Relaxed structures: amorphous Ti50Si24La13Nb13 oxide

A learned potential made each cell by melting and quenching, and DFT then relaxed it at 0 K.

A cell of the glass, with its volume free (La4Nb4O66Si8Ti17), relaxed in r2SCAN+rVV10:
99
Lattice="10.7362 0 0 0 10.7362 0 0 0 10.7362" pbc="T T T"
O 2.842 7.174 0.257
O 8.997 7.318 0.433
O 0.22 8.644 0.476
O 3.781 3.296 0.573
O 8.539 2.318 0.788
Ti 6.685 5.119 0.801
O 1.033 3.192 0.882
O 0.334 5.59 1.094
O 8.7 10.032 1.333
Ti 6.842 0.01 1.411
O 0.318 0.68 1.528
O 6.562 6.951 1.509
O 5.288 9.917 1.504
Si 2.819 6.829 1.815
Nb 10.327 7.335 1.84
Si 3.941 3.988 2.029
O 2.759 5.178 2.121
O 7.966 4.516 2.182
O 5.37 4.679 2.191
Si 9.932 10.579 2.302
Ti 0.705 4.176 2.523
O 4.164 7.436 2.509
O 6.705 1.354 2.64
O 1.517 7.432 2.6
Ti 8.383 2.584 2.658
O 10.137 3.026 2.835
O 8.752 7.259 2.951
O 10.459 9.177 3.011
O 3.53 2.902 3.16
Nb 5.971 7.431 3.232
O 2.501 9.826 3.172
O 9.142 0.759 3.399
O 10.415 5.59 3.356
O 6.723 9.043 3.528
La 4.258 0.538 3.588
Ti 8.538 5.532 3.639
Ti 1.421 8.855 4.101
O 1.401 4.16 4.323
O 8.105 3.549 4.387
O 6.852 6.152 4.411
O 2.284 1.36 4.972
Ti 3.015 3.389 5.014
O 4.771 7.604 5.122
La 8.366 9.988 5.11
O 3.615 5.134 5.212
O 1.071 7.215 5.16
Ti 0.378 5.607 5.334
O 0.194 9.981 5.273
O 4.645 2.444 5.496
O 9.179 5.908 5.481
O 5.371 10.251 5.471
O 2.729 9.43 5.7
Si 8.593 3.261 5.905
O 10.178 3.49 6.029
Si 4.233 6.329 6.077
Nb 1.446 0.25 6.236
O 8.144 1.723 6.253
O 7.771 8.053 6.272
Ti 4.45 9.076 6.355
Nb 7.43 6.109 6.504
O 5.608 5.788 6.747
O 2.526 3.108 6.847
O 7.81 4.26 6.917
O 0.951 5.234 7.02
O 0.427 1.474 7.151
Ti 4.4 2.068 7.232
O 3.413 7.143 7.198
Ti 0.768 3.337 7.381
O 3.247 0.559 7.629
O 8.051 10.398 7.563
O 5.93 1.196 7.68
Si 7.527 1.2 7.695
O 5.617 8.778 7.919
O 1.285 9.804 8.013
Ti 7.416 8.703 8.15
O 4.683 3.482 8.301
O 7.575 6.673 8.334
La 1.636 7.435 8.673
O 9.578 8.233 8.769
O 8.053 2.163 8.885
Si 2.468 10.524 8.885
O 0.332 3.121 9.198
O 10.687 5.811 9.321
O 2.555 4.913 9.543
O 3.298 9.296 9.451
Ti 8.994 6.384 9.597
O 10.001 0.272 9.872
Ti 4.36 4.261 9.863
O 1.99 0.892 9.963
O 7.418 9.016 9.956
Ti 0.975 4.526 10.295
O 5.294 5.773 10.281
Ti 9.45 9.268 10.283
Si 7.37 2.278 10.366
O 8.148 5.038 10.376
La 5.022 8.226 10.505
O 6.595 0.862 10.571
Ti 0.399 1.474 10.6
O 6.262 3.441 10.608

A cell of the glass, with its volume free (La5Nb5O68Si8Ti16), relaxed in r2SCAN+rVV10:
102
Lattice="10.8676 0 0 0 10.8676 0 0 0 10.8676" pbc="T T T"
Si 9.654 9.002 0.014
O 9.692 10.666 0.211
O 3.86 2.964 0.322
O 8.043 8.734 0.344
O 9.598 2.495 0.426
Ti 2.356 10.373 0.388
O 1.271 1.215 0.95
Ti 8.572 3.976 0.863
O 5.393 7.384 0.959
O 10.502 8.164 1.062
O 2.714 6.902 1.237
Si 5.421 0.347 1.382
Ti 10.388 1.073 1.357
O 1.861 3.959 1.405
La 0.335 6.115 1.397
O 3.833 0.668 1.499
O 6.963 4.002 1.762
Nb 2.924 2.474 1.885
Nb 7.076 8.471 1.927
O 5.525 9.683 1.937
O 2.084 9.61 2.148
O 7.647 6.689 2.187
O 6.183 1.309 2.453
O 8.912 1.812 2.737
O 9.296 4.687 2.716
O 8.068 9.864 2.776
Ti 6.918 5.265 3.037
La 3.935 7.983 3.043
O 10.581 10.856 2.96
O 4.244 3.167 3.134
O 5.155 5.645 3.209
O 2.088 1.397 3.395
Ti 1.386 10.268 3.679
Nb 8.729 0.428 3.848
O 0.36 3.377 3.802
O 6.308 8.175 3.934
Ti 5.649 2.097 3.985
Si 10.129 4.525 4.118
O 10.855 5.962 4.43
O 9.071 8 4.379
Ti 4.007 4.838 4.51
O 0.752 8.737 4.456
O 3.178 9.647 4.534
O 6.54 3.599 4.693
O 3.136 6.385 4.68
O 6.97 0.852 4.945
Ti 1.487 2.44 4.89
O 7.398 5.855 4.93
O 4.393 1.291 4.983
O 2.742 3.637 5.142
Ti 7.504 7.827 5.273
O 9.736 0.764 5.371
Ti 10.573 7.581 5.379
O 9.359 4.042 5.478
O 1.53 0.518 5.605
Si 6.665 4.757 5.92
Nb 3.398 10.857 5.959
O 5.035 5.056 6.068
O 7.794 9.656 6.114
Si 6.677 10.841 6.329
O 5.212 10.078 6.402
O 0.488 2.728 6.518
O 6.273 7.316 6.804
O 9.073 7.496 6.763
Si 9.998 3.562 6.91
La 3.578 7.009 6.997
O 10.78 9.6 6.986
Ti 10.51 0.753 7.086
O 0.846 7.345 7.071
O 7.402 4.505 7.322
O 2.821 9.479 7.431
O 3.455 1.269 7.501
O 2.275 5.18 7.582
O 6.634 0.807 7.707
O 9.273 2.372 7.711
Ti 9.023 9.047 7.755
O 10.122 4.851 7.952
O 9.186 0.01 8.168
O 0.99 0.752 8.342
Ti 1.234 8.986 8.322
Ti 0.979 5.91 8.388
Si 6.512 7.591 8.382
O 7.258 9.01 8.616
Si 2.375 1.503 8.706
O 4.981 7.807 8.933
La 4.91 10.348 8.946
Ti 8.297 4.981 8.981
O 2.11 3.018 9.137
O 2.197 7.458 9.055
O 7.278 6.434 9.204
O 9.931 8.493 9.333
La 8.039 1.347 9.573
O 3.096 0.666 9.89
O 7.624 3.663 9.999
O 3.945 5.451 9.964
O 1.213 9.664 10.077
O 1.142 5.363 10.183
Ti 2.681 4.189 10.405
Nb 3.915 7.216 10.708
O 6.088 0.467 10.782
O 9.284 5.329 10.76
O 3.712 9.198 10.783

A cell of the glass, with its volume free (La4Nb4O66Si8Ti17), relaxed in r2SCAN+rVV10:
99
Lattice="10.9161 0 0 0 10.9161 0 0 0 10.9161" pbc="T T T"
O 9.229 8.593 0.051
O 5.04 3.149 0.331
La 10.372 6.134 0.713
Nb 1.046 2.411 0.805
O 4.128 7.54 0.825
O 1.111 7.785 0.785
O 6.39 9.135 0.814
O 8.859 1.525 1.026
O 7.753 6.505 0.99
O 10.439 3.753 1.083
O 2.734 9.72 1.158
Nb 8.031 8.579 1.429
Ti 4.64 9.675 1.422
O 7.422 3.958 1.626
O 2.714 5.624 1.646
O 2.443 1.64 1.71
O 0.121 10.284 1.759
Ti 5.436 3.595 2.019
Ti 8.988 3.039 2.164
O 4.708 0.306 2.289
O 5.521 5.477 2.449
O 9.559 7.542 2.465
Ti 1.589 9.292 2.456
Ti 7.451 5.665 2.618
Ti 4.021 6.996 2.644
O 8.456 10.014 2.639
O 0.096 1.883 2.726
O 3.764 3.424 2.876
Si 2.735 4.664 2.952
O 4.706 8.573 2.991
Ti 9.894 0.104 3.064
O 6.093 2.393 3.195
O 1.216 4.124 3.238
O 7.099 7.515 3.217
Ti 3.327 1.028 3.349
O 9.044 4.833 3.331
O 8.723 1.777 3.465
O 2.291 7.782 3.484
O 2.276 10.543 3.616
Si 0.78 2.695 3.967
Si 9.999 7.851 3.97
O 10.831 9.237 3.998
O 3.31 5.677 4.118
O 0.053 6.592 4.287
O 2.101 2.112 4.605
Ti 5.973 1.951 4.92
Si 7.228 7.441 4.853
O 10.11 0.355 4.963
O 4.386 1.019 4.965
O 10.517 3.076 5.03
Ti 10.316 4.951 5.124
O 6.928 5.84 5.067
O 8.815 7.828 5.086
Nb 1.926 6.811 5.297
O 7.234 0.688 5.368
Ti 8.726 1.687 5.426
O 7.592 3.196 5.496
O 1.123 5.178 5.846
O 6.303 8.358 5.762
O 5.134 3.303 5.992
Ti 0.357 10.008 5.965
O 1.088 8.258 6.08
O 1.682 0.055 6.304
Ti 6.488 4.475 6.367
O 9.412 5.088 6.609
O 3.148 6.749 6.783
La 3.102 1.793 6.885
O 9.148 1.495 7.254
Ti 6.219 9.144 7.422
O 5.281 5.469 7.487
O 4.599 9.977 7.619
O 10.318 10.01 7.628
O 7.641 10.225 7.677
Si 3.76 5.763 7.906
Si 9.034 0.039 7.972
O 7.353 4.3 8.034
O 2.792 4.422 8.06
O 0.263 3.9 8.438
Nb 9.263 4.276 8.457
O 4.624 1.925 8.637
O 6.393 7.9 8.664
O 2.274 0.241 8.882
Ti 3.529 10.011 9.107
Si 1.592 4.416 9.198
O 3.936 6.272 9.447
O 9.169 0.245 9.599
O 9.118 5.702 9.55
O 2.468 8.536 9.557
O 8.938 2.901 9.711
La 6.401 5.998 9.723
O 1.315 5.861 9.904
O 6.904 1.32 10.163
Ti 5.134 1.571 10.229
La 0.394 9.822 10.227
Si 8.474 1.507 10.385
O 2.011 3.426 10.407
O 4.568 10.684 10.51
O 0.408 1.179 10.65
Ti 2.605 7.118 10.739

A cell of the glass, with its volume free (La4Nb4O66Si8Ti17), relaxed in r2SCAN+rVV10:
99
Lattice="10.8543 0 0 0 10.8543 0 0 0 10.8543" pbc="T T T"
O 6.244 9.412 0.045
O 4.46 6.22 0.169
O 6.727 3.24 0.489
O 3.571 9.688 0.641
Ti 5.238 4.624 0.696
La 9.494 6.924 0.699
La 2.415 7.349 0.722
O 9.293 2.242 0.82
La 10.018 10.749 0.853
Si 5.149 9.582 1.189
O 1.157 1.125 1.402
O 0.345 3.653 1.474
O 3.861 3.831 1.468
O 1.097 9.34 1.557
Ti 7.796 2.35 1.702
Ti 2.255 2.913 1.712
O 0.618 6.186 1.767
Ti 2.32 10.593 1.795
O 6.059 5.452 2.208
O 5.071 8.243 2.155
O 9.216 8.721 2.226
O 5.315 10.84 2.205
O 7.968 0.582 2.326
O 3.32 1.53 2.357
O 9.152 5.463 2.706
Ti 0.009 4.869 2.915
O 3.31 6.426 3.135
O 7.689 3.376 3.228
O 1.987 4.081 3.236
Ti 7.386 5.343 3.496
Ti 5.095 7.021 3.475
O 7.394 7.252 3.488
O 2.989 10.191 3.538
Si 8.611 8.338 3.68
Nb 4.461 0.795 3.808
Si 7.74 0.307 3.948
Si 2.413 5.434 4.067
O 10.397 3.234 4.244
O 7.891 9.625 4.346
O 6.283 0.862 4.366
O 0.882 5.929 4.429
O 4.117 2.558 4.527
O 8.871 1.209 4.669
O 5.857 5.644 4.724
O 9.718 7.792 4.75
O 0.719 0.294 4.777
Ti 8.422 3.04 5.1
O 4.798 7.856 5.086
O 8.315 5.001 5.229
Ti 2.103 10.141 5.289
Ti 0.014 1.911 5.44
O 3.225 5.06 5.403
O 1.605 8.43 5.356
O 3.933 0.107 5.588
O 1.685 2.49 5.941
O 6.776 2.959 5.903
Ti 3.287 3.301 5.943
Nb 0.217 7.257 6.024
Ti 5.468 6.675 6.317
O 9.461 2.751 6.556
O 7.251 7.035 6.602
Si 8.259 5.739 6.71
O 9.736 6.196 7.024
O 1.398 6.128 7.056
O 7.657 0.249 7.224
O 4.461 2.373 7.156
O 2.179 10.527 7.245
O 10.563 0.749 7.351
Ti 6.073 3.399 7.447
O 5.018 5.05 7.352
Ti 3.898 0.538 7.472
O 10.851 8.487 7.509
O 7.641 4.707 7.8
O 2.43 3.884 8.049
Nb 8.758 1.309 8.161
O 5.17 7.427 8.155
O 5.005 10.442 8.297
Si 1.692 5.342 8.405
Ti 1.043 0.501 8.553
O 6.956 2.455 8.715
La 6.982 9.303 8.753
O 2.848 1.451 8.948
O 9.254 3.079 9.124
Ti 4.734 5.96 9.107
Si 10.677 8.511 9.115
O 2.822 6.159 9.229
Si 3.055 3.042 9.347
O 0.441 4.861 9.331
O 9.131 8.422 9.632
O 0.481 9.963 9.593
O 8.661 0.261 9.66
O 4.474 3.746 9.677
O 0.283 1.69 9.76
Ti 7.72 4.042 9.775
O 6.432 5.385 9.918
O 0.572 7.454 10.075
Nb 10.698 3.417 10.437
O 2.045 3.266 10.623
O 9.066 4.75 10.811

A cell of the glass, with its volume free (La5Nb5O68Si8Ti16), relaxed in r2SCAN+rVV10:
102
Lattice="10.8836 0 0 0 10.8836 0 0 0 10.8836" pbc="T T T"
Si 3.903 6.334 0.02
O 0.828 1.914 0.117
Ti 2.963 2.214 0.061
O 9.816 0.204 0.241
O 2.285 6.39 0.286
Ti 0.803 10.845 0.29
O 9.541 3.141 0.547
O 8.143 6.341 0.596
La 4.919 10.344 0.569
Nb 8.442 1.466 0.741
O 7.299 10.656 0.723
O 0.163 5.007 0.859
Si 7.75 9.094 0.892
O 2.718 0.356 1.044
O 6.286 8.443 1.203
O 4.668 6.213 1.465
O 0.193 7.584 1.487
O 2.404 3.119 1.6
Nb 0.435 3.251 1.733
O 7.034 4.343 1.886
O 0.799 10.192 1.981
Si 7.905 5.699 2.055
O 8.818 8.926 2.051
O 7.499 1.882 2.352
O 3.608 8.686 2.447
O 10.411 1.878 2.702
Ti 0.078 6.103 2.698
Ti 5.456 7.513 2.695
O 9.285 5.32 2.806
O 4.592 0.177 2.943
Ti 10.437 8.994 2.939
Si 6.681 3.163 2.982
Nb 2.593 10.561 2.98
O 5.111 3.051 3.064
O 7.082 6.692 3.088
O 0.828 4.348 3.19
La 3.473 4.576 3.202
O 1.854 6.577 3.351
O 2 1.208 3.809
O 10.208 7.47 3.91
O 6.06 8.973 3.953
O 1.429 9.268 4.043
O 4.417 6.751 4.079
Ti 2.906 7.798 4.062
O 9.831 10.269 4.098
Si 5.128 10.267 4.285
Ti 10.421 1.113 4.452
O 7.314 3.555 4.455
O 3.624 9.772 4.792
O 8.868 1.591 5.136
O 5.976 0.346 5.249
O 3.007 3.638 5.227
O 0.279 2.913 5.323
La 8.108 7.963 5.297
Ti 2.125 2.218 5.571
Si 8.084 2.89 5.707
O 0.713 0.387 5.837
O 2.225 7.646 5.897
Ti 1.502 9.657 6.045
O 3.428 1.049 6.243
O 6.611 6.649 6.184
O 10.634 5.901 6.292
O 9.037 3.871 6.552
Si 6.741 0.537 6.669
Ti 10.871 4.123 6.722
O 7.094 2.162 6.814
O 7.896 10.3 6.833
O 0.151 8.74 6.899
Ti 1.07 6.933 7.071
O 1.651 2.782 7.392
O 4.742 5.076 7.422
Si 5.552 6.484 7.368
O 4.565 7.777 7.448
O 1.801 5.219 7.457
O 2.61 9.908 7.504
O 5.682 0.407 7.894
O 8.673 7.629 7.87
Nb 3.79 0.721 8.021
O 4.182 2.667 8.196
Ti 3.161 4.269 8.275
O 10.551 1.021 8.543
La 9.547 9.893 8.49
Ti 3.454 8.511 8.656
O 10.647 3.831 8.773
O 6.389 6.505 8.826
O 1.837 7.507 8.776
Ti 0.845 2.217 8.982
La 6.129 3.541 9.24
O 4.123 10.101 9.342
O 2.364 1.025 9.383
O 8.268 4.835 9.395
Nb 8.138 6.841 9.43
O 2.29 3.568 9.782
O 10.283 6.499 9.76
O 4.26 5.069 9.935
O 7.578 1.962 10.139
Ti 9.883 4.608 10.216
O 4.191 7.795 10.238
O 8.239 8.662 10.258
O 0.728 9.26 10.253
Ti 0.848 7.358 10.61
O 4.702 1.933 10.757

A cell of the glass, with its volume free (La4Nb4O66Si8Ti17), relaxed in r2SCAN+rVV10:
99
Lattice="10.6868 0 0 0 10.6868 0 0 0 10.6868" pbc="T T T"
O 3.166 5.898 0.042
Ti 0.7 3.615 0.097
O 7.149 8.978 0.105
Ti 9.88 0.657 0.195
O 3.928 2.51 0.276
O 1.073 10.634 0.308
Si 10.064 8.124 0.396
Nb 6.258 10.572 0.403
Ti 2.67 1.045 0.64
O 8.926 6.968 0.654
La 5.22 4.517 0.816
O 8.048 0.93 1.017
O 4.413 0.19 1.076
O 0.837 7.943 1.154
O 9.628 9.49 1.205
O 1.574 2.535 1.33
O 0.763 5.208 1.327
O 5.952 6.824 1.269
Ti 9.46 5.496 1.697
Ti 2.305 6.244 1.656
O 8.036 4.573 2.145
Ti 0.75 9.829 2.086
O 10.297 0.801 2.343
O 3.254 4.902 2.429
O 6.528 10.285 2.398
O 2.203 0.39 2.471
O 3.365 7.637 2.522
O 5.272 3.117 2.728
Nb 8.359 0.147 2.86
Ti 5.664 7.166 3.139
Ti 1.037 2.123 3.245
O 9.99 6.447 3.229
La 4.514 0.639 3.418
O 0.058 3.735 3.374
O 7.461 7.079 3.578
O 0.976 8.935 3.649
O 5.43 5.49 3.7
O 8.967 9.342 3.816
O 2.692 2.646 3.875
Ti 4.027 3.957 3.92
O 7.916 1.444 4.014
La 7.253 3.674 4.11
Ti 2.56 8.18 4.092
O 1.789 6.35 4.194
O 5.283 8.526 4.329
Ti 0.325 5.221 4.432
Ti 8.856 7.606 4.451
O 3.232 9.819 4.728
O 0.286 1.478 4.782
O 5.139 2.507 5.052
O 9.552 5.899 5.53
O 3.889 4.848 5.624
O 3.473 7.605 5.722
O 5.37 10.68 5.666
Si 4.471 9.13 5.773
O 1.192 4.713 5.96
O 9.687 3.404 6.104
O 8.124 8.114 6.05
Ti 2.489 5.965 6.151
Si 5.319 1.495 6.308
Si 10.58 2.008 6.254
O 7.412 4.725 6.296
Si 9.002 4.809 6.618
O 1.068 7.347 6.799
O 9.451 1.062 6.952
O 6.672 1.967 7.017
O 5.576 8.271 6.952
O 1.268 1.939 7.111
O 3.619 9.7 7.205
Si 7.213 8.549 7.292
O 4.109 1.641 7.386
La 5.569 5.483 7.54
O 7.296 10.113 7.633
Ti 2.345 0.543 7.691
O 1.023 10.047 7.847
O 3.163 5.837 7.981
Nb 8.027 1.13 8.141
O 9.273 5.15 8.163
Nb 0.967 8.183 8.414
O 7.515 7.524 8.501
Ti 4.318 8.611 8.675
O 8.246 2.911 8.919
O 5 3.831 9.044
Ti 4.564 2.127 9.274
Si 2.313 5.557 9.345
O 2.634 8.398 9.304
O 2.838 0.966 9.406
Si 8.548 4.406 9.431
O 0.964 6.403 9.354
O 5.226 7.061 9.398
O 8.913 0.138 9.495
O 1.899 3.982 9.488
O 10.092 8.437 9.503
O 5.087 9.807 9.625
O 6.224 1.348 9.757
O 7.209 5.232 9.888
O 10.534 2.15 10.145
Ti 6.866 7.205 10.281
O 9.593 4.421 10.674
